Relaxed structures from a DFT study of antisite disorder in WSi2 (I4/mmm); long-range order parameter 0.50, where 1 is ordered and 0 random

They can include metastable forms, forms that only their symmetry keeps from distorting, and reference structures, such as a clean host or a free molecule. Many lattices were held, and may come from another functional. Learned potentials proposed many of the starting structures, and made any amorphous part.

A periodic cell (126 Si and 63 W atoms), relaxed in PBEsol with the lattice free:
189
Lattice="-11.6499 4.9591 4.2625 6.3416 9.4212 8.2159 1.6334 7.8024 -12.3138" pbc="T T T"
Si 0.106 9.294 -10.845
Si 1.667 7.557 -9.617
Si -1.582 10.833 -9.554
Si -5.297 11.072 -9.447
W -3.445 9.315 -8.568
Si 3.228 9.762 -8.447
Si 0.456 9.493 -8.218
W -0.063 12.315 -8.11
W -3.435 12.479 -8.131
W 3.263 12.459 -8.127
W -6.728 12.649 -7.983
W -9.856 12.702 -7.91
Si -1.324 8.1 -7.398
Si 1.643 7.557 -7.089
Si -1.902 10.878 -6.881
Si -4.898 10.865 -6.751
Si -1.752 14.073 -6.828
Si -8.277 11.014 -6.695
Si -5.019 14.103 -6.74
Si -8.212 14.317 -6.636
Si 1.502 11.07 -6.539
Si 3.316 9.309 -6.01
Si 3.449 12.44 -5.646
Si 0.344 5.725 -5.51
W -2.802 8.829 -5.462
Si -3.365 12.527 -5.516
Si -0.335 12.491 -5.489
Si -6.62 9.437 -5.364
Si -6.607 12.53 -5.395
Si -0.261 9.451 -5.328
Si -2.778 6.326 -5.233
Si 0.864 14.477 -4.737
Si 2.018 7.56 -4.581
Si -4.699 7.51 -4.317
W 4.935 13.934 -4.278
W -4.948 11.044 -4.158
Si -1.706 16.586 -4.177
W -8.348 10.972 -4.098
Si 2.082 11.042 -4.118
W -4.916 14.051 -4.061
W -1.855 11.075 -4.044
W 0.826 17.138 -4.028
W -1.32 4.954 -3.74
Si -1.31 7.69 -3.64
Si -2.043 13.784 -3.639
Si 2.478 13.281 -3.512
Si 2.946 15.829 -3.238
Si 3.314 9.164 -3.103
W 0.682 9.282 -3.063
Si -3.427 9.293 -2.935
Si -6.751 12.63 -2.925
W 0.8 6.161 -2.815
W -6.162 8.931 -2.847
Si 6.422 15.408 -2.788
Si -6.544 15.88 -2.816
Si -9.937 9.406 -2.728
Si -3.567 15.666 -2.665
Si -6.479 6.448 -2.605
Si -0.252 15.282 -2.635
Si -3.311 6.108 -2.499
Si -3.466 12.253 -2.46
Si -0.676 18.938 -2.532
Si 0.192 3.335 -2.415
Si -0.26 11.852 -2.393
Si 4.383 11.579 -1.989
Si -8.067 10.71 -1.64
W 3.74 14.126 -1.568
Si -5.431 11.041 -1.52
Si 4.558 16.902 -1.538
Si 0.982 17.356 -1.491
W -5.174 4.769 -1.357
Si -5.148 14.078 -1.366
Si -5.131 17.364 -1.412
Si -8.08 7.765 -1.309
Si 1.268 13.813 -1.305
Si -1.964 17.299 -1.269
Si -1.489 4.847 -1.157
Si -1.713 7.606 -1.178
Si 1.601 7.973 -1.113
W -1.746 10.111 -1.061
Si -1.986 14.032 -1.114
Si -2.022 20.566 -1.115
Si 1.817 4.712 -1.011
Si 4.113 8.649 -0.957
Si -5.032 7.725 -0.934
Si 0.902 10.527 -0.838
W -6.946 12.595 -0.3
Si 6.201 12.863 -0.279
W -6.819 15.66 -0.222
Si 2.436 15.897 -0.221
W 6.383 15.382 -0.104
W -3.608 15.682 -0.15
W -0.24 15.672 -0.08
W -2.981 3.228 0.083
W 0.137 6.293 0.121
W -6.8 9.393 0.091
Si -4.097 9.977 0.133
W -3.677 12.483 0.084
W -0.4 12.524 0.061
W -3.528 18.856 0.14
W 0.165 3.139 0.23
W 3.251 6.471 0.202
Si 3.389 12.23 0.206
W -0.312 18.876 0.162
W -3.405 6.253 0.26
Si -9.439 9.337 0.347
W -6.689 6.328 0.444
W -9.906 6.733 0.474
Si -0.135 8.806 0.529
W 2.592 9.652 0.716
Si 4.202 14.54 0.926
Si -5.299 17.208 1.071
Si -2.532 8.477 1.179
Si -1.819 17.119 1.246
Si -1.867 11.03 1.272
Si 1.181 14.021 1.28
W -5.056 4.205 1.427
Si 1.474 17.506 1.379
Si -1.545 4.75 1.506
Si 1.782 4.775 1.537
Si -8.442 4.949 1.617
Si -8.108 11.217 1.595
Si -5.066 8.017 1.682
Si 4.492 8.345 1.662
Si 1.354 11.542 1.711
Si -5.537 11.88 1.704
Si -2.832 14.179 1.798
Si 1.67 7.468 1.91
Si -8.007 8.009 1.868
W -5.508 14.369 1.855
Si 4.334 11.281 2.141
Si -0.074 15.734 2.532
W -0.92 7.013 2.558
Si -0.703 12.744 2.645
Si 0.033 3.362 2.727
W -3.72 10.295 2.651
W -3.716 16.491 2.701
Si -3.476 6.187 2.835
Si -0.004 9.331 2.847
W 2.958 13.331 2.836
Si -3.573 18.952 2.752
W 3.563 6.107 3.036
Si -6.595 6.251 2.955
Si 6.486 12.642 3.027
Si -9.864 6.555 3.088
W -6.382 9.957 3.082
Si 2.898 9.759 3.319
Si -2.509 8.432 3.826
Si -4.069 14.235 3.998
Si -1.68 10.95 4.074
W -1.64 14.594 4.059
W -5.034 7.809 4.231
W 0.859 11.188 4.156
W -5.592 12.268 4.227
Si 0.949 13.905 4.238
Si -1.754 17.181 4.155
W 4.716 8.196 4.343
W 1.549 7.919 4.378
W -8.223 8.064 4.388
W -6.188 15.443 4.404
W 4.92 11.306 4.487
Si -0.302 6.443 5.071
Si -4.144 10.182 5.128
Si 3.232 6.323 5.498
W -3.101 12.466 5.5
Si 2.949 12.809 5.477
W -3.74 16.351 5.594
Si -0.615 12.666 5.697
Si 0.231 9.478 5.919
W -6.433 9.875 5.862
W 2.948 10.116 5.89
Si -1.957 8.311 6.144
Si -5.149 7.841 6.766
Si 2.074 7.981 6.828
Si -5.37 11.966 6.809
W -1.985 14.585 6.913
Si 4.666 8.114 6.98
Si -7.986 8.221 7.006
Si 5.029 11.004 7.072
W 1.165 11.51 7.114
Si -5.213 14.809 7.123
Si -2.6 10.939 7.329
Si -5.638 9.847 8.264
Si 2.896 10.038 8.39
W -0.826 12.68 8.4
W -3.768 12.957 8.494
Si 0.907 10.98 9.499
Si -5.356 11.521 9.865
Si -5.166 14.527 9.916

A periodic cell (126 Si and 63 W atoms), relaxed in PBEsol with the lattice free:
189
Lattice="-11.6549 4.9586 4.2659 6.332 9.3896 8.2246 1.6241 7.7995 -12.3485" pbc="T T T"
Si 0.109 9.284 -10.891
Si 1.686 7.549 -9.641
Si -1.612 10.835 -9.601
Si -5.313 11.051 -9.477
W -3.443 9.297 -8.585
Si 3.163 9.761 -8.457
Si 0.429 9.524 -8.317
W -0.088 12.311 -8.154
W -3.461 12.465 -8.18
W 3.272 12.456 -8.167
W -6.758 12.628 -8.025
W -9.864 12.686 -7.937
Si -1.294 8.101 -7.405
Si 1.629 7.555 -7.123
Si -1.92 10.888 -6.905
Si -1.809 14.089 -6.866
Si -4.895 10.851 -6.773
Si -5.065 14.078 -6.797
Si -8.286 10.995 -6.721
Si -8.228 14.315 -6.653
Si 1.467 11.077 -6.583
Si 3.285 9.294 -6.033
Si 3.439 12.437 -5.682
Si 0.332 5.713 -5.537
W -2.814 8.824 -5.482
Si -3.379 12.559 -5.54
Si -0.395 12.551 -5.528
Si -6.61 9.432 -5.379
Si -0.274 9.47 -5.354
Si -6.628 12.525 -5.427
Si -2.749 6.326 -5.29
Si 0.879 14.478 -4.797
Si 1.981 7.553 -4.604
Si -4.674 7.484 -4.293
W 4.919 13.913 -4.297
Si -1.633 16.258 -4.259
Si 2.052 11.028 -4.185
W -4.961 11.057 -4.181
W -8.357 10.954 -4.117
W -1.871 11.095 -4.07
W -4.962 14.07 -4.084
W 0.801 17.087 -4.033
W -1.33 4.949 -3.757
Si -1.333 7.68 -3.65
Si -2.052 13.799 -3.608
Si 2.461 13.254 -3.535
Si 2.953 15.782 -3.263
Si 3.275 9.162 -3.119
W 0.652 9.285 -3.087
Si -3.442 9.301 -2.958
Si -6.79 12.63 -2.955
W -6.169 8.922 -2.859
W 0.784 6.15 -2.824
Si 6.407 15.377 -2.799
Si -6.555 15.868 -2.844
Si -9.943 9.378 -2.748
Si -3.608 15.684 -2.683
Si -6.485 6.438 -2.611
Si -0.145 15.211 -2.569
Si -3.316 6.109 -2.508
Si -3.471 12.216 -2.456
Si -0.689 18.848 -2.549
Si 0.191 3.339 -2.417
Si -0.278 11.851 -2.409
Si 4.348 11.52 -2.006
Si -8.097 10.696 -1.653
W 3.742 14.079 -1.58
Si -5.471 11.041 -1.547
Si 4.545 16.856 -1.527
Si 0.979 17.319 -1.489
Si -5.174 14.065 -1.389
Si -5.163 17.328 -1.424
W -5.179 4.763 -1.345
Si -8.087 7.751 -1.33
Si 1.296 13.741 -1.29
Si -1.971 17.244 -1.254
Si -1.495 4.842 -1.164
Si -1.699 7.612 -1.186
Si 1.585 7.972 -1.138
W -1.764 10.112 -1.067
Si -1.986 14.031 -1.12
Si -2.077 20.477 -1.148
Si 1.815 4.721 -1.009
Si 4.108 8.619 -0.987
Si -5.042 7.709 -0.942
Si 0.873 10.511 -0.858
W -6.985 12.586 -0.317
Si 6.184 12.824 -0.291
W -6.853 15.64 -0.243
W -3.636 15.648 -0.151
Si 2.448 15.853 -0.223
W 6.375 15.343 -0.113
W -0.209 15.653 -0.028
W -2.981 3.218 0.082
W 0.13 6.299 0.12
W -6.819 9.384 0.074
Si -4.132 9.971 0.111
W -3.704 12.474 0.068
W -0.413 12.509 0.063
W -3.555 18.8 0.139
W 0.164 3.141 0.222
W -3.394 6.249 0.245
W 3.229 6.484 0.237
Si 3.376 12.181 0.185
W -0.321 18.828 0.155
Si -9.461 9.325 0.323
W -6.696 6.317 0.447
W -9.914 6.723 0.47
Si -0.131 8.819 0.567
W 2.577 9.644 0.676
Si 4.193 14.486 0.917
Si -2.549 8.481 1.149
Si -5.337 17.174 1.069
Si -1.901 11.033 1.269
Si 1.19 13.98 1.292
Si -1.831 17.086 1.258
W -5.082 4.203 1.413
Si 1.456 17.458 1.378
Si -1.559 4.751 1.497
Si 1.76 4.777 1.536
Si -8.471 4.918 1.603
Si 4.462 8.378 1.633
Si -8.157 11.212 1.578
Si -5.091 8.031 1.678
Si 1.344 11.497 1.729
Si -5.581 11.851 1.683
Si -2.829 14.148 1.788
W -5.527 14.345 1.836
Si 1.64 7.499 1.917
Si -8.022 8.005 1.862
Si 4.331 11.27 2.137
W -0.946 7.008 2.555
W -3.748 10.29 2.643
Si -0.684 12.748 2.619
Si -0.073 15.699 2.568
Si 0.037 3.389 2.714
W -3.736 16.454 2.691
Si -3.597 18.912 2.742
Si -3.498 6.176 2.824
Si -6.615 6.239 2.948
Si -0.107 9.317 2.928
W 2.951 13.295 2.862
W 3.566 6.109 2.988
Si 6.48 12.6 3.02
Si -9.871 6.543 3.089
W -6.446 9.955 3.076
Si 2.866 9.758 3.311
Si -2.558 8.424 3.79
Si -1.73 11.044 4.031
Si -4.086 14.19 3.966
W -1.66 14.55 4.071
Si -1.772 17.142 4.14
W -5.066 7.804 4.219
W 0.837 11.17 4.174
W -5.606 12.243 4.216
W 4.708 8.174 4.336
Si 0.944 13.863 4.273
W 1.554 7.911 4.381
W -8.244 8.057 4.388
W -6.204 15.408 4.398
W 4.919 11.266 4.486
Si -0.299 6.424 5.062
Si -4.1 10.182 5.131
Si 3.264 6.295 5.486
Si 2.949 12.764 5.509
W -3.117 12.501 5.565
W -3.76 16.29 5.587
Si -0.625 12.624 5.727
W -6.404 9.874 5.834
Si 0.241 9.448 5.939
W 2.946 10.086 5.915
Si -1.93 8.325 6.077
Si -5.244 7.82 6.751
Si 2.077 7.938 6.831
Si -5.444 12.028 6.756
W -1.985 14.546 6.947
Si 4.637 8.126 7.006
Si -7.964 8.259 7.008
Si 5.035 10.967 7.07
W 1.148 11.468 7.137
Si -5.237 14.784 7.134
Si -2.649 10.801 7.302
Si -5.063 9.986 8.041
Si 2.881 10.004 8.422
W -0.859 12.619 8.411
W -3.817 12.817 8.519
Si 0.897 10.933 9.522
Si -5.491 11.43 9.899
Si -5.164 14.473 9.919

A periodic cell (126 Si and 63 W atoms), relaxed in PBEsol with the lattice free:
189
Lattice="-11.4567 4.8786 4.1535 6.4384 9.7252 8.0364 -1.5311 8.0504 -12.0502" pbc="T T T"
Si -5.069 11.118 -9.277
Si -1.692 8.132 -9.213
W -3.212 9.71 -7.922
W -0.003 9.504 -7.829
W -3.341 12.909 -7.8
Si -4.868 8.088 -6.772
Si -1.503 11.379 -6.834
Si -1.735 7.962 -6.678
W -7.642 10.966 -6.659
Si -4.867 11.213 -6.642
Si -1.53 14.328 -6.567
Si 1.775 14.636 -6.571
Si -11.242 11.539 -6.479
Si -7.627 14.703 -6.34
W -9.82 15.456 -5.543
Si -0.318 6.285 -5.4
Si -2.923 15.855 -5.355
Si -3.206 9.565 -5.258
Si -9.666 9.821 -5.267
Si 0.049 10.123 -5.318
Si 0.155 12.732 -5.267
Si -6.406 12.798 -5.253
Si -3.181 6.561 -5.238
Si -6.4 9.541 -5.19
Si -9.631 12.901 -5.195
Si 0.048 16.061 -5.228
Si -3.622 13.157 -5.134
Si -0.966 8.383 -4.091
W -1.795 4.742 -3.993
W -4.939 7.947 -3.997
W -8.12 8.141 -3.989
W -4.788 11.054 -3.967
W 1.896 11.279 -3.964
W 1.738 14.54 -4.035
W -1.4 14.157 -3.938
Si -5.33 14.73 -3.941
W 1.546 17.801 -3.882
W -11.484 11.295 -3.843
W -8.023 11.308 -3.772
Si -2.225 11.665 -3.796
W -8.347 17.831 -3.797
W -7.971 14.424 -3.72
Si -4.514 18.169 -3.499
Si -3.171 15.737 -2.944
Si 3.407 12.989 -2.795
Si -0.422 16.382 -2.753
Si -0.143 3.263 -2.682
W -6.425 5.762 -2.673
Si -2.841 6.718 -2.727
Si -6.444 9.556 -2.656
Si -9.8 9.68 -2.658
Si 3.134 16.171 -2.655
W -0.442 19.197 -2.674
Si -3.161 9.337 -2.569
Si -6.324 12.799 -2.595
Si -9.696 12.854 -2.555
Si 0.366 12.867 -2.602
Si -9.615 16 -2.633
Si -0.105 10.315 -2.546
Si -6.669 16.332 -2.539
Si -0.007 5.96 -2.38
W -3.827 13.438 -2.391
Si -6.492 19.555 -2.383
W -2.493 17.761 -1.867
W -1.054 8.123 -1.599
Si -8.033 7.623 -1.518
Si -4.795 7.719 -1.458
Si -4.218 11.221 -1.492
Si 1.318 14.959 -1.537
Si -1.983 4.793 -1.368
W -1.618 11.962 -1.366
Si -1.549 14.488 -1.351
Si 1.876 11.236 -1.296
Si 1.517 18.078 -1.319
Si -8.104 10.893 -1.239
Si -8.035 14.567 -1.154
Si -8.162 17.889 -1.206
Si -4.69 5.09 -1.069
Si 1.384 8.074 -1.126
Si -4.848 17.924 -1.073
Si -5.364 14.44 -0.841
Si 3.112 13.361 -0.433
Si 3.757 15.843 -0.339
Si -5.914 9.541 -0.243
Si -10.042 12.498 -0.199
Si -0.772 18.804 -0.205
W -0.172 3.645 -0.082
W -3.194 9.657 0.045
W -10.027 9.827 -0.012
W 0.589 13.125 -0.023
W -0.267 16.269 0.005
W -6.457 16.42 0.019
W 3.179 9.431 0.065
W 0.037 10.002 0.126
Si -7.065 12.564 0.127
W -3.381 15.83 0.147
W -3.319 19.787 0.126
W -3.33 3.333 0.152
Si -0.442 6.316 0.236
W -3.133 6.594 0.168
W -9.763 6.659 0.249
W -6.4 6.663 0.197
Si -3.409 13.218 0.171
W -6.478 19.562 0.202
Si -6.622 22.141 0.177
Si -7.889 8.571 0.805
Si 1.841 15.361 1.02
W 0.935 1.448 1.192
Si 1.847 11.156 1.315
Si -1.528 14.497 1.271
Si -5.023 11.238 1.44
W -1.594 11.933 1.356
Si 5.084 14.14 1.371
Si -4.678 17.763 1.377
Si -1.594 1.877 1.464
Si -4.81 4.995 1.485
Si -8.11 5.125 1.516
Si 1.425 8.063 1.469
Si -1.648 8.309 1.502
Si 4.357 11.359 1.506
W -5.451 13.887 1.528
Si -8.372 14.211 1.455
Si -2.052 17.55 1.471
Si -4.632 8.185 1.551
Si -8.68 11.422 1.608
Si -1.839 4.698 1.662
W 2.804 13.302 2.109
Si 0.291 13.145 2.529
Si -6.819 15.933 2.512
Si 3.335 6.618 2.625
W -9.451 9.146 2.618
Si -3.537 15.383 2.62
W 0.386 3.696 2.731
Si -6.391 6.52 2.73
Si 3.28 9.405 2.747
Si -0.358 10.123 2.681
Si -6.123 19.233 2.74
Si 0.022 6.3 2.771
Si -6.846 9.853 2.833
Si -3.531 12.765 2.756
Si -0.22 16.164 2.777
Si -6.314 3.385 2.855
Si -9.939 6.621 2.875
Si -3.204 6.619 2.928
W -3.097 10.213 2.919
Si -6.517 12.517 3.184
W -1.609 14.117 3.732
Si 1.745 11.597 3.778
W -5.165 8.347 4.002
W 4.799 11.431 3.994
W -4.915 5.013 4.114
Si 2.038 4.976 4.076
Si -7.914 7.738 4.061
W 1.626 7.796 4.126
W -1.364 8.002 4.098
Si -5.175 17.366 4.096
W -8.12 5.124 4.217
W -8.4 11.423 4.238
W -5.51 14.887 4.282
Si -1.797 11.708 4.38
Si 2.065 14.323 4.354
Si -4.907 10.869 4.468
Si 0.23 9.83 5.082
Si -9.464 9.363 5.187
W -3.3 16.01 5.198
Si -2.966 9.454 5.331
W 2.777 9.991 5.307
Si 0.111 12.951 5.314
Si -3.566 13.4 5.422
W -3.482 6.823 5.631
Si -6.852 9.553 5.649
W -6.143 12.73 5.586
Si 3.317 12.546 5.686
Si 4.577 8.348 6.635
Si -1.82 11.703 6.768
Si -4.848 17.663 6.783
Si 1.488 11.415 6.931
Si -1.876 14.819 6.913
Si -5.083 14.859 6.865
W 5.226 11.088 6.967
W -4.594 8.816 7.071
Si -4.85 11.291 7.158
Si -0.516 9.884 7.616
W -0.079 13.354 7.945
W -3.322 13.165 8.248
W -6.552 12.956 8.28
Si -5.007 14.721 9.38
Si -1.507 11.987 9.551
Si -3.274 13.217 10.834

A periodic cell (126 Si and 63 W atoms), relaxed in PBEsol with the lattice free:
189
Lattice="-4.8014 -4.818 12.2193 -9.5387 9.8828 0.1281 -6.2888 -9.9153 -8.2173" pbc="T T T"
Si -11.04 -4.828 -6.775
W -14.061 -2.058 -6.769
Si -8.079 -8.552 -6.73
W -9.14 -2.812 -5.556
Si -15.757 -0.553 -5.613
Si -12.565 -0.196 -5.555
Si -9.472 -6.424 -5.454
Si -6.263 -6.381 -5.502
Si -12.777 -3.215 -4.938
Si -7.823 -8.698 -4.389
W -10.952 -4.767 -4.258
Si -14.077 1.238 -4.325
W -10.962 -1.6 -4.159
W -7.796 -4.748 -4.061
W -11.183 1.396 -4.131
W -17.351 -1.612 -3.905
W -14.186 -1.382 -3.858
W -14 -4.977 -3.713
Si -5.035 -4.979 -3.651
W -7.757 -1.469 -3.721
W -6.196 -7.224 -3.157
W -9.454 -7.143 -3.072
Si -12.226 -6.673 -3.011
Si -9.488 -3.233 -2.758
Si -9.387 -9.896 -2.729
Si -3.449 -3.356 -2.728
Si -9.53 0.096 -2.732
Si -6.18 0.506 -2.676
Si -9.765 2.963 -2.663
Si -15.796 -3.489 -2.562
Si -12.436 -0.259 -2.581
Si -12.782 2.956 -2.624
Si -15.731 0.08 -2.528
Si -6.509 -3.338 -2.437
W -12.086 -3.03 -2.078
W -4.962 -1.498 -1.963
Si -7.901 -5.368 -1.617
Si -10.949 -8.439 -1.453
Si -10.964 -5.158 -1.524
Si -7.738 2.027 -1.457
Si -7.896 4.915 -1.465
Si -17.203 -1.745 -1.383
Si -7.843 -8.124 -1.345
Si -14.281 -1.795 -1.343
Si -1.891 -1.532 -1.342
Si -11.26 4.967 -1.323
Si -4.957 -4.964 -1.199
Si -7.973 -1.59 -1.234
W -13.652 -5.359 -1.096
Si -14.309 1.782 -1.057
Si -10.804 -1.233 -0.976
W -11.298 1.196 -0.985
Si -4.831 1.871 -1.02
W -9.633 6.7 -0.262
Si -8.99 -10.194 -0.203
W -9.513 3.43 -0.2
W -3.273 -3.303 -0.05
W -9.465 -6.462 -0.028
W -9.6 -3.249 0.012
W -3.305 0.181 0.003
W -6.417 -6.614 0.112
W -15.757 -6.418 0.137
W -15.825 -3.263 0.064
W -6.419 -3.219 0.113
W -15.764 -0.02 0.142
W -6.57 0.21 0.136
W -12.775 3.485 0.113
Si -12.051 -6.801 0.218
W -6.36 3.506 0.17
Si -12.997 -3.328 0.269
Si -18.681 -3.211 0.304
Si -9.236 0.667 0.304
Si -13.014 0.019 0.45
W -10.906 -9.108 0.938
Si -11.106 -11.64 0.954
Si -4.797 -1.545 0.988
Si -7.996 -4.882 1.219
Si -8.077 5.166 1.167
Si -8.057 -8.318 1.277
Si -1.529 -1.911 1.305
Si -8.024 -1.607 1.281
Si -17.263 -4.914 1.434
Si -4.854 -4.946 1.357
Si -11.176 -1.748 1.376
Si -4.818 1.764 1.425
Si -11.137 2.169 1.448
W -10.87 5.067 1.443
Si -14.29 -7.957 1.545
Si -13.902 -5.343 1.505
Si -17.212 -1.685 1.519
Si -14.395 -1.693 1.522
Si -14.367 1.813 1.529
Si -7.937 2.149 1.524
Si -10.929 -5.047 1.609
Si -9.775 -7.093 2.482
Si -3.192 -3.38 2.622
Si -9.59 -3.228 2.616
Si -6.213 -3.202 2.604
W -12.237 -7.094 2.717
Si -15.817 -6.461 2.75
Si -9.68 0.338 2.712
Si -6.717 0.292 2.706
Si -6.591 -6.647 2.781
Si -15.759 -3.386 2.764
Si -19.053 -3.269 2.778
Si -12.688 -3.295 2.813
Si -15.915 0.044 2.815
Si -12.737 3.477 2.817
Si -6.349 3.649 2.753
Si -12.555 -9.63 2.855
Si -12.816 0.189 2.897
Si -9.903 -10.392 3.013
W -9.279 6.461 2.975
Si -9.617 3.693 3.074
Si -3.745 -0.926 3.153
Si -7.712 -4.699 3.735
Si -8.407 -1.415 3.736
W -11.163 -1.509 3.795
Si -4.622 1.227 3.821
W -8.244 -8.586 4.043
W -14.161 -4.935 4.045
W -4.92 -4.94 3.957
W -17.375 -1.765 4.035
W -14.257 -1.642 4.017
W -14.385 1.814 4.039
W -8.056 2.09 4.043
W -14.09 -11.291 4.096
W -14.411 -8.142 4.108
W -17.386 -4.924 4.066
Si -5.836 -1.524 4.141
W -11.182 1.761 4.081
W -11.017 -4.661 4.169
Si -11.499 -11.692 4.325
W -11.367 5.043 4.307
Si -10.862 -8.521 4.445
Si -9.234 -6.457 4.83
Si -12.378 -6.494 5.103
Si -3.417 -3.214 5.318
Si -6.439 0.611 5.341
Si -16.073 -6.691 5.41
Si -18.963 -3.333 5.357
Si -15.716 -3.334 5.399
Si -9.796 -2.635 5.43
Si -15.636 0.112 5.367
Si -12.765 -9.678 5.549
Si -12.621 -2.945 5.54
Si -12.936 3.286 5.537
Si -12.923 0.371 5.577
Si -9.399 0.489 5.629
Si -6.288 -3.73 5.685
Si -9.675 3.477 5.667
Si -6.255 -6.221 5.76
Si -9.068 -10.09 6.003
W -7.444 -1.556 6.073
W -8.544 -4.611 6.177
Si -7.575 -8.151 6.58
Si -14.151 -4.901 6.726
Si -11.126 -4.673 6.75
Si -4.95 -1.889 6.748
Si -16.871 -1.614 6.709
Si -11.225 -7.927 6.838
W -11.187 -1.046 6.827
Si -7.854 2.118 6.814
W -11.449 4.85 6.968
W -14.319 -1.245 7.082
W -11.397 1.917 7.065
W -4.541 -4.859 7.156
W -14.471 1.841 7.162
Si -9.63 -6.386 7.748
Si -9.213 -2.707 7.726
W -12.776 -3.27 8.11
Si -6.667 -0.144 8.051
W -9.08 0.44 8.194
W -7.056 -6.246 8.274
W -6.75 -3.251 8.275
Si -15.99 0.117 8.366
Si -12.714 0.148 8.386
Si -12.831 3.296 8.534
W -10.668 -1.692 9.335
Si -5.17 -4.864 9.526
Si -10.908 1.746 9.49
Si -14.871 2.045 9.537
Si -8.232 -4.516 9.709
Si -8.078 -1.505 9.658
Si -6.466 -3.157 10.865
Si -9.529 0.122 10.869
Si -12.746 3.478 10.958
W -11.168 1.724 11.965
W -4.85 -4.801 12.132
